Relaxed structures: I41/amd Sn(110) on Fm-3m ThN(111)

8 cells of Sn(110) on 9 of ThN(111), with [001] along [1-21]; the film is strained by −0.5% and −0.8% in the plane and +0.6% along its normal. The learned potential PET-MAD placed the film on the substrate, for up to three pairs of terminations. DFT then relaxed up to 6 Å on each side of the interface, with the rest of the substrate held and the rest of the film rigid, and the same atoms of each slab alone.

The interface (N36Sn48Th36), relaxed in r2SCAN+rVV10:
120
Lattice="0 6.3202 0 -16.4205 -3.1601 0 0 0 35.84" pbc="T T F"
N -14.602 -2.106 6.591
N -10.953 -2.106 6.591
N -12.777 1.055 6.591
N -9.128 1.055 6.591
N -5.479 1.055 6.591
N -1.83 1.055 6.591
N -7.303 4.215 6.591
N -3.655 4.215 6.591
N -0.005 4.215 6.591
Th -14.598 0.002 7.356
Th -10.95 0.002 7.356
Th -7.301 0.002 7.356
Th -3.652 0.002 7.356
Th -0.003 0.002 7.356
Th -12.774 3.162 7.356
Th -9.125 3.162 7.356
Th -5.476 3.162 7.356
Th -1.827 3.162 7.356
N -12.772 -1.052 9.225
N -9.123 -1.052 9.225
N -5.474 -1.052 9.225
N -14.597 2.108 9.225
N -10.947 2.108 9.225
N -7.298 2.108 9.225
N -3.65 2.108 9.225
N 0 2.108 9.225
N -1.825 5.268 9.225
Th -14.598 -2.106 10.473
Th -10.949 -2.106 10.473
Th -12.774 1.054 10.473
Th -9.125 1.054 10.473
Th -5.476 1.054 10.473
Th -1.827 1.054 10.473
Th -7.3 4.214 10.473
Th -3.651 4.214 10.473
Th -0.002 4.214 10.473
N -14.602 0.006 11.918
N -10.954 0.004 11.927
N -7.308 -0.007 11.929
N -3.662 -0.011 11.919
N -12.764 3.154 11.921
N -9.113 3.151 11.929
N -5.469 3.155 11.927
N -1.825 3.171 11.916
N -0.002 6.312 11.928
Th -12.773 -1.061 13.465
Th -9.128 -1.066 13.478
Th -14.595 2.122 13.472
Th -10.94 2.111 13.479
Th -7.297 2.088 13.481
Th -3.646 2.088 13.463
Th -0.004 2.091 13.462
Th -5.482 5.258 13.479
Th -1.829 5.279 13.474
N -14.608 -2.21 15.005
N -5.492 0.986 14.983
N -1.825 0.954 15.006
N -12.79 1.126 14.969
N -9.134 1.058 14.985
N -16.412 1.167 14.951
N -10.931 4.17 14.999
N -7.27 4.204 14.98
N -3.659 4.263 14.962
Th -14.619 -0.024 16.253
Th -10.994 0.013 16.346
Th -5.421 3.113 16.344
Th -1.808 3.167 16.254
Th -7.365 -0.024 16.423
Th -12.725 3.172 16.439
Th -9.061 3.188 16.417
Th -3.695 0.01 16.451
Th -0.012 0.029 16.498
Sn -14.306 -1.704 18.996
Sn -14.243 1.48 19.002
Sn -2.199 1.629 19.004
Sn -10.311 1.825 19.028
Sn -2.083 4.808 18.99
Sn -9.943 -1.287 19.085
Sn -6.193 1.438 19.054
Sn -6.315 4.556 19.062
Sn -0.026 1.398 21.012
Sn -12.223 -1.433 21.076
Sn -8.172 0.234 21.129
Sn -16.405 1.401 21.077
Sn -8.23 3.336 21.131
Sn -4.14 4.819 21.121
Sn -12.253 1.699 21.18
Sn -4.188 1.685 21.183
Sn -14.319 -0.997 23.302
Sn -6.188 -0.594 23.284
Sn -10.25 0.804 23.325
Sn -2.093 1.12 23.32
Sn -14.322 2.185 23.316
Sn -6.184 2.609 23.34
Sn -10.26 4.001 23.294
Sn -2.101 4.289 23.303
Sn -8.228 -1.435 25.369
Sn -12.334 0.145 25.369
Sn -4.123 0.145 25.369
Sn -8.228 1.725 25.369
Sn -0.018 1.725 25.369
Sn -12.334 3.305 25.369
Sn -4.123 3.305 25.369
Sn -0.018 4.885 25.369
Sn -14.384 -2.236 27.513
Sn -10.279 -0.655 27.513
Sn -14.384 0.925 27.513
Sn -6.174 0.925 27.513
Sn -10.279 2.505 27.513
Sn -2.069 2.505 27.513
Sn -6.174 4.085 27.513
Sn -2.069 5.665 27.513
Sn -12.333 -1.442 29.515
Sn -8.228 0.138 29.515
Sn -0.018 0.138 29.515
Sn -12.333 1.718 29.515
Sn -4.123 1.718 29.515
Sn -8.228 3.299 29.515
Sn -0.018 3.299 29.515
Sn -4.123 4.879 29.515

The strained slab of I41/amd Sn(110) alone (Sn48), relaxed in r2SCAN+rVV10:
48
Lattice="0 6.3202 0 -16.4205 -3.1601 0 0 0 24" pbc="T T F"
Sn -9.99 -1.31 6.771
Sn -14.094 0.27 6.771
Sn -5.885 0.27 6.771
Sn -9.989 1.85 6.77
Sn -1.78 1.85 6.77
Sn -14.095 3.43 6.772
Sn -5.884 3.43 6.77
Sn -1.779 5.01 6.771
Sn -16.343 -2.996 8.711
Sn -12.237 -1.416 8.711
Sn -16.341 0.164 8.711
Sn -8.132 0.164 8.711
Sn -12.236 1.743 8.711
Sn -4.026 1.744 8.711
Sn -8.131 3.324 8.711
Sn -4.027 4.904 8.711
Sn -14.288 -1.107 10.95
Sn -6.077 -1.107 10.95
Sn -10.182 0.473 10.95
Sn -1.972 0.474 10.95
Sn -14.287 2.053 10.95
Sn -6.078 2.053 10.95
Sn -10.183 3.633 10.95
Sn -1.972 3.634 10.949
Sn -8.274 -1.441 13.009
Sn -12.379 0.139 13.009
Sn -4.168 0.139 13.009
Sn -8.274 1.719 13.009
Sn -0.063 1.719 13.009
Sn -12.379 3.299 13.009
Sn -4.168 3.299 13.009
Sn -0.063 4.879 13.009
Sn -14.43 -2.242 15.153
Sn -10.325 -0.662 15.153
Sn -14.43 0.918 15.153
Sn -6.22 0.918 15.153
Sn -10.325 2.499 15.153
Sn -2.114 2.499 15.153
Sn -6.22 4.079 15.153
Sn -2.114 5.659 15.153
Sn -12.379 -1.448 17.155
Sn -8.274 0.132 17.155
Sn -0.063 0.132 17.155
Sn -12.379 1.712 17.155
Sn -4.168 1.712 17.155
Sn -8.274 3.292 17.155
Sn -0.063 3.292 17.155
Sn -4.168 4.872 17.155
